Relaxed structures: Fr3Bi

In Fr3Bi, every Fr atom was replaced by Li, Cs or Tl. Each began in the structure of Fr3Bi, and the atoms and the lattice relaxed within its symmetry.

Fr3Bi (P63/mmc), relaxed in PBEsol (VASP):
{"group": "P6_3/mmc", "cell": {"a": 6.723, "c": 11.944}, "sites": [["Bi", "2c", "1/3", "2/3", 0.25], ["Fr", "2b", 0, 0, 0.25], ["Fr", "4f", "1/3", "2/3", 0.5817]]}

Li3Bi (P63/mmc), relaxed in r2SCAN (VASP):
{"group": "P6_3/mmc", "cell": {"a": 4.765, "c": 8.481}, "sites": [["Bi", "2c", "1/3", "2/3", 0.25], ["Li", "2b", 0, 0, 0.25], ["Li", "4f", "1/3", "2/3", 0.5877]]}

Cs3Bi (P63/mmc), relaxed in r2SCAN (VASP):
{"group": "P6_3/mmc", "cell": {"a": 6.757, "c": 11.947}, "sites": [["Bi", "2c", "1/3", "2/3", 0.25], ["Cs", "2b", 0, 0, 0.25], ["Cs", "4f", "1/3", "2/3", 0.5835]]}

Cs3Bi (P63/mmc), relaxed in PBEsol (VASP):
{"group": "P6_3/mmc", "cell": {"a": 6.621, "c": 11.735}, "sites": [["Bi", "2c", "1/3", "2/3", 0.25], ["Cs", "2b", 0, 0, 0.25], ["Cs", "4f", "1/3", "2/3", 0.5835]]}

Tl3Bi (P63/mmc), relaxed in r2SCAN (VASP):
{"group": "P6_3/mmc", "cell": {"a": 5.608, "c": 10.158}, "sites": [["Bi", "2c", "1/3", "2/3", 0.25], ["Tl", "2b", 0, 0, 0.25], ["Tl", "4f", "1/3", "2/3", 0.5789]]}

Tl3Bi (P63/mmc), relaxed in PBEsol (VASP):
{"group": "P6_3/mmc", "cell": {"a": 5.533, "c": 9.816}, "sites": [["Bi", "2c", "1/3", "2/3", 0.25], ["Tl", "2b", 0, 0, 0.25], ["Tl", "4f", "1/3", "2/3", 0.5819]]}

Cs3Bi (P63/mmc), held on the lattice of Fr3Bi, relaxed in r2SCAN (VASP):
{"group": "P6_3/mmc", "cell": {"a": 6.876, "c": 12.19}, "sites": [["Bi", "2c", "1/3", "2/3", 0.25], ["Cs", "2b", 0, 0, 0.25], ["Cs", "4f", "1/3", "2/3", 0.5827]]}

Cs3Bi (P63/mmc), held on the lattice of Fr3Bi, relaxed in PBEsol (VASP):
{"group": "P6_3/mmc", "cell": {"a": 6.723, "c": 11.944}, "sites": [["Bi", "2c", "1/3", "2/3", 0.25], ["Cs", "2b", 0, 0, 0.25], ["Cs", "4f", "1/3", "2/3", 0.5825]]}
